Relaxed structures from a DFT study of an O vacancy near the interface of amorphous Al2O3 on bixbyite In2O3(001)

They can include metastable forms and reference structures, such as a clean host or a free molecule. Learned potentials proposed many of the starting structures, and made any amorphous part.

A reaction's end (Al44HIn48O137, charge +1), relaxed in r2SCAN:
230
Lattice="10.1571 0 0 0 10.1571 0 0 0 26.5713" pbc="T T T"
O 6.488 4.059 0.116
O 1.956 4.559 0.232
O 3.885 9.497 0.33
In 2.685 7.792 0.909
In 0.083 4.998 1.036
In 0.206 9.847 1.024
In 7.872 2.719 1.089
In 7.591 7.782 1.123
In 5.289 0.6 1.226
In 2.695 2.828 1.179
In 5.338 5.481 1.226
O 9.309 1.256 2.079
O 1.198 6.463 2.121
O 6.309 9.13 2.144
O 4.184 4.089 2.188
O 4.006 6.842 2.334
O 1.712 9.194 2.38
O 3.655 1.385 2.495
O 8.739 4.162 2.459
O 6.778 6.372 2.524
O 9.073 8.675 2.454
O 6.502 1.771 2.618
O 1.382 3.663 2.659
In 7.827 0.133 3.297
In 2.65 5.291 3.282
In 9.974 2.699 3.621
In 0.497 7.793 3.621
In 4.907 2.76 3.684
In 5.514 7.793 3.676
In 2.633 0.204 3.916
In 7.796 5.256 4.027
O 4.036 8.852 4.747
O 1.311 1.73 4.804
O 6.442 3.699 4.821
O 9.133 6.822 4.781
O 8.732 1.28 4.855
O 3.654 4.212 4.891
O 1.762 6.41 4.873
O 6.826 9.184 4.887
O 4.011 1.482 5.176
O 9.221 4.059 5.231
O 1.276 9.133 5.192
O 6.332 6.454 5.263
In 5.229 0.108 6.061
In 0.165 0.493 6.184
In 7.824 2.731 6.16
In 2.625 2.772 6.178
In 5.215 4.9 6.233
In 0.186 5.617 6.191
In 2.733 7.824 6.202
In 7.808 7.776 6.18
O 1.238 4.059 7.206
O 4.109 6.431 7.224
O 9.217 9.117 7.194
O 8.722 6.335 7.544
O 1.711 1.276 7.561
O 9.086 1.741 7.607
O 6.773 3.977 7.57
O 1.36 6.832 7.627
O 3.778 9.203 7.551
H 6.077 9.31 7.607
O 4.003 3.653 7.663
O 6.617 8.579 7.961
In 2.655 5.237 8.442
In 7.951 0.177 8.511
In 0.513 2.688 8.772
In 9.979 7.737 8.784
In 5.484 2.756 8.874
In 4.803 7.7 8.85
In 2.684 0.132 9.082
In 7.766 5.209 9.09
O 6.757 1.285 9.815
O 9.104 3.624 9.861
O 6.398 6.747 9.887
O 1.355 8.725 9.89
O 3.992 1.698 9.959
O 1.701 4.096 9.985
O 3.598 6.32 10.011
O 8.788 9.177 9.998
O 1.244 1.325 10.343
O 6.366 4.042 10.332
O 9.188 6.396 10.323
O 4.07 9.114 10.34
In 7.788 2.685 11.292
In 0.128 4.846 11.319
In 5.249 5.572 11.347
In 7.737 7.746 11.315
In 2.665 7.788 11.343
In 5.161 0.486 11.357
In 2.651 2.641 11.377
In 0.156 9.963 11.361
O 4.124 3.993 12.176
O 6.294 9.106 12.221
O 1.217 6.4 12.35
O 9.168 1.343 12.371
O 6.403 1.777 12.597
O 8.736 4.094 12.645
O 6.804 6.342 12.64
O 4.024 6.844 12.709
O 9.104 8.73 12.673
O 1.689 9.158 12.692
O 1.334 3.618 12.757
O 3.612 1.268 12.854
In 7.671 0.1 13.443
In 2.712 5.24 13.397
In 0.404 7.696 13.849
In 4.913 2.71 13.872
In 9.973 2.703 13.944
In 5.505 7.717 13.969
In 7.867 5.287 14.181
In 2.558 0.043 14.32
O 3.795 4.216 14.815
O 8.908 6.96 14.899
O 6.976 8.937 14.893
O 4.157 9.017 15.019
O 1.058 1.398 15.09
O 6.704 3.549 15.086
O 8.676 1.113 15.198
O 5.807 1.208 15.185
O 2.118 6.285 15.24
O 9.334 4.15 15.348
O 6.084 6.117 15.269
O 1.105 8.895 15.463
Al 7.246 1.981 15.792
Al 8.001 8.065 15.97
Al 4.781 0.12 16.098
Al 10.137 0.164 16.111
O 3.345 1.154 16.259
Al 6.032 4.717 16.279
Al 3.055 4.914 16.291
O 1.595 3.863 16.419
Al 1.918 2.085 16.74
Al 0.049 4.765 16.738
Al 1.682 7.296 16.683
O 9.133 9.057 16.938
O 4.625 4.073 17.12
O 0.122 6.497 17.211
O 7.472 4.857 17.397
O 7.06 7.586 17.365
O 0.63 1.074 17.541
O 7.297 2.051 17.553
O 2.869 6.122 17.632
O 5.586 9.887 17.585
O 1.466 8.502 18.03
O 9.767 3.927 18.332
Al 8.005 3.451 18.43
Al 7.588 6.302 18.411
Al 9.87 8.125 18.376
O 2.45 2.774 18.473
Al 4.17 3.197 18.571
Al 5.861 8.29 18.584
Al 6.513 0.807 18.72
O 4.146 8.002 18.982
Al 0.757 0.7 19.282
O 5.012 1.808 19.377
Al 1.099 3.581 19.373
Al 3.396 6.237 19.391
O 6.202 6.585 19.402
Al 2.6 8.717 19.359
O 8.899 6.943 19.453
O 6.82 9.403 19.607
O 9.745 9.527 19.62
O 6.928 3.91 19.722
O 4.287 4.569 19.657
O 2.46 0.27 19.766
O 7.722 1.453 20.027
O 0.306 2.184 20.18
O 1.887 4.85 20.3
O 2.111 7.31 20.288
Al 5.943 5.311 20.603
Al 8.238 9.834 20.662
Al 3.937 1.017 20.771
Al 6.493 2.568 20.916
O 4.295 6.269 21.215
Al 8.566 6.784 21.256
Al 3.682 4.251 21.424
O 3.105 2.482 21.513
Al 9.27 2.273 21.569
Al 1.662 6.171 21.637
O 5.544 1.225 21.729
O 7.309 5.678 21.741
O 5.446 3.946 21.791
O 7.901 8.373 21.799
O 3.743 9.501 21.767
O 9.164 0.543 22.019
O 10.053 6.123 22
O 7.764 2.954 22.103
Al 3.994 7.728 22.189
O 0.156 3.397 22.509
O 2.516 4.684 22.737
Al 1.835 2.859 22.816
O 1.49 0.979 22.934
O 2.401 7.364 22.853
Al 6.939 4.243 23.08
Al 2.934 0.004 23.191
Al 6.948 8.3 23.337
Al 0.006 0.084 23.392
Al 9.951 4.963 23.396
Al 5.735 1.196 23.472
O 5.223 7.747 23.486
O 0.11 8.58 23.944
O 6.901 10.028 23.977
O 4.11 0.932 24.11
O 6.174 2.738 24.162
O 8.433 4.673 24.172
O 6.123 5.396 24.172
O 7.952 7.378 24.431
Al 1.755 7.723 24.524
O 1.671 3.147 24.6
O 0.847 5.893 24.555
O 2.49 9.371 24.652
O 9.495 1.063 24.777
Al 4.835 6.389 24.872
Al 2.333 4.879 25.1
O 4.114 4.618 25.314
Al 7.492 5.798 25.257
Al 7.926 0.364 25.362
O 3.142 6.846 25.434
Al 9.451 7.777 25.378
Al 0.468 2.261 25.558
Al 5.277 3.306 25.558
Al 3.236 0.495 25.731
O 6.026 6.775 26.279
O 0.874 8.088 26.317
O 8.609 9.157 26.295
O 4.231 2.037 26.41
O 1.595 1.186 26.519
O 6.955 1.184 26.518
O 8.789 6.353 26.542
O 9.601 3.239 26.552

A reaction's end (Al44HIn48O137, charge +1), relaxed in HSE06:
230
Lattice="10.1571 0 0 0 10.1571 0 0 0 26.5713" pbc="T T T"
O 9.59 3.222 0.001
O 6.444 3.986 0.183
O 1.952 4.504 0.263
O 3.87 9.494 0.371
In 2.684 7.779 0.939
In 7.873 2.69 1.117
In 0.083 4.962 1.063
In 7.604 7.759 1.133
In 0.214 9.835 1.063
In 5.295 0.579 1.249
In 2.713 2.793 1.235
In 5.347 5.433 1.256
O 9.316 1.238 2.108
O 1.192 6.425 2.145
O 6.313 9.095 2.138
O 4.192 4.05 2.252
O 4.004 6.795 2.33
O 1.711 9.167 2.417
O 8.747 4.132 2.488
O 6.79 6.343 2.529
O 9.07 8.661 2.475
O 3.67 1.347 2.575
O 6.501 1.732 2.644
O 1.385 3.623 2.69
In 7.827 0.121 3.313
In 2.649 5.244 3.309
In 0.48 7.757 3.636
In 9.986 2.668 3.663
In 5.519 7.755 3.65
In 4.917 2.686 3.763
In 2.656 0.152 3.98
In 7.797 5.233 4.049
O 1.353 1.693 4.838
O 6.444 3.685 4.847
O 9.11 6.808 4.808
O 4.008 8.728 4.752
O 8.748 1.269 4.872
O 3.657 4.133 4.925
O 1.732 6.355 4.882
O 6.793 9.185 4.856
O 1.255 9.105 5.207
O 4.127 1.351 5.326
O 9.209 4.034 5.259
O 6.321 6.441 5.251
In 0.154 0.483 6.21
In 2.666 2.711 6.226
In 7.806 2.715 6.203
In 5.21 4.901 6.239
In 0.158 5.59 6.215
In 2.667 7.772 6.211
In 7.758 7.786 6.203
In 5.21 9.936 6.163
H 6.404 1.321 6.911
O 1.256 4.049 7.212
O 4.101 6.447 7.208
O 9.191 9.108 7.187
O 8.707 6.356 7.548
O 3.64 9.212 7.534
O 1.682 1.286 7.586
O 9.06 1.709 7.637
O 6.765 4.032 7.59
O 1.326 6.814 7.643
O 6.406 8.868 7.625
O 4.011 3.672 7.688
In 7.812 0.138 8.439
In 2.661 5.261 8.449
In 0.483 2.708 8.768
In 4.855 7.818 8.756
In 9.954 7.769 8.775
In 5.488 2.844 8.917
In 2.651 0.167 9.103
In 7.765 5.256 9.093
O 6.734 1.34 9.784
O 6.412 6.849 9.813
O 3.983 1.745 9.947
O 9.098 3.665 9.857
O 1.32 8.761 9.886
O 1.69 4.135 9.982
O 3.628 6.404 9.961
O 8.732 9.212 9.953
O 6.377 4.123 10.349
O 9.183 6.434 10.324
O 4.065 9.168 10.304
O 1.234 1.367 10.35
In 5.155 0.532 11.333
In 7.789 2.723 11.281
In 0.129 4.888 11.315
In 5.229 5.653 11.306
In 2.668 7.83 11.31
In 7.723 7.797 11.293
In 0.124 10.003 11.327
In 2.647 2.69 11.37
O 4.117 4.055 12.15
O 6.289 9.161 12.201
O 1.227 6.438 12.347
O 9.151 1.379 12.361
O 6.395 1.819 12.57
O 8.74 4.13 12.63
O 6.79 6.388 12.602
O 9.093 8.779 12.637
O 4.018 6.892 12.687
O 1.679 9.201 12.657
O 3.611 1.313 12.837
O 1.332 3.659 12.75
In 7.658 0.136 13.433
In 2.723 5.279 13.392
In 0.388 7.752 13.805
In 4.914 2.739 13.852
In 9.979 2.729 13.929
In 5.508 7.744 13.95
In 7.863 5.314 14.154
In 2.558 0.063 14.294
O 3.804 4.236 14.8
O 8.909 6.985 14.852
O 6.985 8.947 14.867
O 4.168 9.055 14.978
O 1.051 1.409 15.068
O 6.704 3.567 15.076
O 8.67 1.13 15.184
O 5.811 1.233 15.168
O 6.103 6.132 15.24
O 2.145 6.282 15.248
O 9.329 4.164 15.325
O 1.102 8.908 15.427
Al 7.247 2.002 15.786
Al 8.003 8.069 15.947
Al 4.785 0.14 16.078
Al 10.143 0.17 16.089
O 3.344 1.165 16.227
Al 6.028 4.735 16.26
Al 3.051 4.915 16.284
O 1.591 3.86 16.404
Al 1.919 2.086 16.721
Al 0.044 4.761 16.719
Al 1.671 7.272 16.683
O 9.139 9.06 16.913
O 4.625 4.088 17.112
O 0.102 6.493 17.183
O 7.46 4.87 17.392
O 7.064 7.597 17.353
O 0.645 1.066 17.523
O 7.295 2.061 17.55
O 2.847 6.105 17.64
O 5.579 9.899 17.573
O 1.461 8.485 18.021
O 9.761 3.928 18.312
Al 7.996 3.466 18.416
Al 7.593 6.317 18.401
Al 9.861 8.14 18.358
O 2.454 2.775 18.456
Al 4.173 3.202 18.562
Al 5.858 8.295 18.574
Al 6.507 0.814 18.717
O 4.144 7.991 18.965
Al 0.765 0.703 19.268
Al 1.099 3.586 19.349
Al 2.602 8.708 19.347
O 5.009 1.811 19.378
Al 3.37 6.219 19.396
O 6.213 6.593 19.399
O 8.904 6.954 19.444
O 6.82 9.409 19.592
O 9.742 9.539 19.599
O 6.935 3.909 19.723
O 4.294 4.566 19.655
O 2.462 0.258 19.762
O 7.718 1.448 20.037
O 0.305 2.19 20.161
O 1.889 4.87 20.256
O 2.123 7.32 20.302
Al 5.948 5.316 20.597
Al 8.241 9.836 20.652
Al 3.935 1.017 20.776
Al 6.493 2.57 20.918
O 4.294 6.264 21.212
Al 8.573 6.785 21.251
Al 3.692 4.245 21.416
O 3.103 2.479 21.511
Al 9.268 2.267 21.556
Al 1.675 6.163 21.636
O 5.537 1.232 21.736
O 7.315 5.681 21.736
O 5.454 3.95 21.79
O 7.904 8.374 21.794
O 3.746 9.503 21.783
O 9.184 0.538 22.012
O 10.063 6.122 21.996
O 7.764 2.947 22.108
Al 3.995 7.722 22.192
O 0.153 3.391 22.496
O 2.501 4.676 22.695
Al 1.831 2.862 22.811
O 2.412 7.35 22.865
O 1.503 0.98 22.957
Al 6.95 4.245 23.081
Al 2.948 0.006 23.211
Al 6.949 8.309 23.334
Al 0.014 0.089 23.401
Al 9.977 4.96 23.393
Al 5.737 1.201 23.479
O 5.232 7.735 23.486
O 0.131 8.587 23.965
O 6.906 10.033 23.983
O 4.12 0.931 24.137
O 6.174 2.737 24.179
O 8.449 4.696 24.162
O 6.139 5.391 24.186
O 7.961 7.411 24.44
Al 1.774 7.71 24.537
O 1.653 3.159 24.596
O 0.871 5.883 24.563
O 2.515 9.357 24.665
O 9.498 1.06 24.787
Al 4.842 6.364 24.893
Al 2.33 4.866 25.147
Al 7.515 5.835 25.234
O 4.113 4.598 25.311
Al 7.932 0.356 25.376
Al 9.468 7.795 25.397
O 3.151 6.826 25.466
Al 0.474 2.26 25.576
Al 5.27 3.278 25.581
Al 3.236 0.482 25.756
O 6.039 6.729 26.299
O 0.889 8.09 26.341
O 8.625 9.159 26.321
O 4.223 2.013 26.449
O 1.595 1.183 26.541
O 6.96 1.158 26.542
O 8.802 6.355 26.541

A reaction's end (Al44HIn48O137, charge +1), relaxed in HSE06:
230
Lattice="10.1571 0 0 0 10.1571 0 0 0 26.5713" pbc="T T T"
O 1.58 1.094 0.007
O 6.501 3.955 0.198
O 1.937 4.493 0.183
O 3.855 9.441 0.381
In 2.66 7.699 0.882
In 0.079 4.935 0.99
In 0.183 9.778 1.036
In 7.889 2.652 1.135
In 7.591 7.711 1.125
In 2.704 2.795 1.183
In 5.311 5.405 1.178
In 5.287 0.53 1.265
O 9.327 1.192 2.104
O 1.18 6.37 2.118
O 6.318 9.066 2.136
O 4.175 4.029 2.202
O 3.987 6.771 2.307
O 1.679 9.079 2.356
O 8.784 4.11 2.474
O 6.763 6.295 2.494
O 9.059 8.61 2.455
O 6.519 1.704 2.636
O 3.707 1.317 2.67
O 1.41 3.571 2.667
In 7.846 0.088 3.324
In 2.639 5.219 3.292
In 0.452 7.686 3.611
In 5.508 7.728 3.627
In 10.013 2.643 3.658
In 4.963 2.745 3.684
In 2.563 0.053 3.863
In 7.8 5.204 4.018
O 4.005 8.812 4.728
O 1.464 1.645 4.828
O 6.455 3.692 4.829
O 9.1 6.762 4.794
O 6.817 9.141 4.846
O 8.817 1.238 4.858
O 3.663 4.116 4.896
O 1.732 6.335 4.871
O 9.229 3.996 5.248
O 6.305 6.447 5.221
O 1.23 9.066 5.163
O 4.475 1.564 5.603
In 0.186 0.461 6.227
H 5.093 2.043 6.183
In 7.822 2.684 6.213
In 2.611 2.781 6.239
In 5.218 4.925 6.24
In 0.144 5.577 6.223
In 2.648 7.766 6.209
In 7.783 7.752 6.205
In 5.263 9.811 6.2
O 1.236 4.062 7.236
O 4.093 6.459 7.197
O 9.21 9.092 7.183
O 3.636 9.191 7.526
O 1.716 1.297 7.577
O 9.11 1.702 7.644
O 6.771 4.069 7.573
O 8.724 6.344 7.552
O 1.327 6.812 7.641
O 6.437 8.786 7.647
O 4.008 3.689 7.676
In 7.803 0.15 8.43
In 2.667 5.272 8.465
In 0.486 2.707 8.797
In 4.854 7.8 8.78
In 9.962 7.779 8.782
In 5.521 2.812 8.892
In 2.678 0.183 9.106
In 7.766 5.262 9.103
O 6.761 1.333 9.841
O 6.416 6.847 9.845
O 9.105 3.682 9.879
O 1.335 8.774 9.889
O 3.994 1.763 9.966
O 1.696 4.145 9.997
O 3.632 6.408 9.979
O 8.738 9.223 9.95
O 6.372 4.115 10.347
O 9.191 6.447 10.332
O 4.079 9.179 10.307
O 1.251 1.377 10.357
In 5.177 0.549 11.335
In 7.8 2.737 11.295
In 0.139 4.908 11.329
In 5.248 5.655 11.322
In 2.678 7.85 11.32
In 7.73 7.811 11.299
In 0.128 10.016 11.321
In 2.659 2.707 11.381
O 4.125 4.075 12.18
O 6.294 9.172 12.216
O 9.176 1.398 12.377
O 1.238 6.458 12.363
O 6.412 1.837 12.591
O 6.806 6.4 12.624
O 9.101 8.793 12.645
O 8.759 4.147 12.659
O 4.028 6.913 12.699
O 1.685 9.225 12.664
O 1.356 3.684 12.777
O 3.618 1.344 12.859
In 7.675 0.161 13.428
In 2.736 5.305 13.416
In 4.931 2.781 13.843
In 0.4 7.776 13.815
In 9.99 2.761 13.947
In 5.513 7.776 13.952
In 7.886 5.339 14.18
In 2.55 0.104 14.294
O 3.887 4.325 14.835
O 8.933 7.006 14.887
O 6.987 8.983 14.863
O 4.168 9.108 14.99
O 1.063 1.454 15.103
O 6.73 3.605 15.071
O 8.68 1.154 15.193
O 5.812 1.298 15.168
O 6.127 6.18 15.268
O 2.137 6.311 15.263
O 9.365 4.19 15.373
O 1.109 8.949 15.429
Al 7.263 2.039 15.789
Al 7.997 8.099 15.936
Al 4.776 0.219 16.061
Al 10.145 0.203 16.103
Al 6.004 4.748 16.242
O 3.342 1.222 16.282
Al 3.097 4.976 16.31
O 1.642 3.92 16.456
Al 1.72 7.331 16.688
Al 1.912 2.133 16.768
Al 0.082 4.796 16.767
O 9.132 9.08 16.909
O 4.637 4.102 17.163
O 0.174 6.525 17.245
O 7.041 7.65 17.344
O 7.457 4.896 17.378
O 0.622 1.108 17.548
O 5.638 10.005 17.519
O 7.33 2.111 17.553
O 3.031 6.242 17.611
O 1.438 8.561 17.996
Al 9.837 8.135 18.332
Al 8.011 3.519 18.423
O 9.786 3.98 18.378
Al 7.456 6.329 18.385
O 2.421 2.816 18.528
Al 5.866 8.448 18.468
Al 4.144 3.233 18.608
Al 6.526 0.884 18.711
O 4.186 8.223 18.938
O 5.944 6.506 19.234
Al 0.73 0.711 19.285
Al 3.801 6.42 19.309
Al 2.579 8.755 19.302
O 4.999 1.832 19.391
O 8.769 6.972 19.418
Al 1.089 3.587 19.476
O 6.826 9.44 19.56
O 9.727 9.52 19.615
O 6.904 3.927 19.711
O 4.204 4.587 19.719
O 2.424 0.275 19.786
O 7.698 1.462 20.039
O 2.207 7.258 20.132
O 0.264 2.177 20.204
O 1.815 4.719 20.626
Al 5.899 5.289 20.607
Al 8.217 9.867 20.651
Al 3.927 1.01 20.782
Al 6.485 2.574 20.92
O 4.381 6.354 21.198
Al 8.503 6.827 21.228
O 3.086 2.429 21.532
Al 3.618 4.217 21.493
Al 1.569 6.305 21.457
Al 9.295 2.281 21.63
O 5.539 1.222 21.743
O 7.26 5.72 21.686
O 5.436 3.937 21.79
O 7.848 8.407 21.783
O 3.734 9.492 21.788
O 10.006 6.175 21.941
O 9.151 0.543 22.033
O 7.773 2.981 22.095
Al 3.999 7.729 22.215
O 0.203 3.39 22.571
O 2.366 7.3 22.762
Al 1.883 2.801 22.908
O 1.476 0.931 22.953
Al 6.907 4.23 23.079
O 2.782 4.466 23.063
Al 2.931 10.148 23.208
Al 6.916 8.319 23.335
Al 10.15 0.049 23.398
Al 9.952 4.982 23.35
Al 5.707 1.191 23.487
O 5.208 7.75 23.52
O 0.119 8.54 23.93
O 6.877 10.029 23.99
O 4.093 0.911 24.15
O 8.421 4.712 24.113
O 6.154 2.727 24.183
O 6.107 5.389 24.159
O 7.945 7.405 24.408
O 0.886 5.833 24.492
Al 1.751 7.636 24.481
O 2.512 9.291 24.637
O 1.69 2.992 24.683
O 9.482 1 24.797
Al 4.844 6.36 24.901
Al 2.402 4.751 25.015
Al 7.498 5.832 25.204
Al 7.906 0.328 25.382
O 3.15 6.793 25.382
Al 9.45 7.77 25.372
O 4.195 4.596 25.537
Al 0.458 2.174 25.608
Al 5.311 3.222 25.642
Al 3.215 0.417 25.76
O 6.057 6.734 26.277
O 0.873 8.03 26.299
O 8.604 9.123 26.31
O 6.934 1.14 26.538
O 4.222 1.953 26.48
O 8.796 6.327 26.498
O 9.576 3.168 26.559
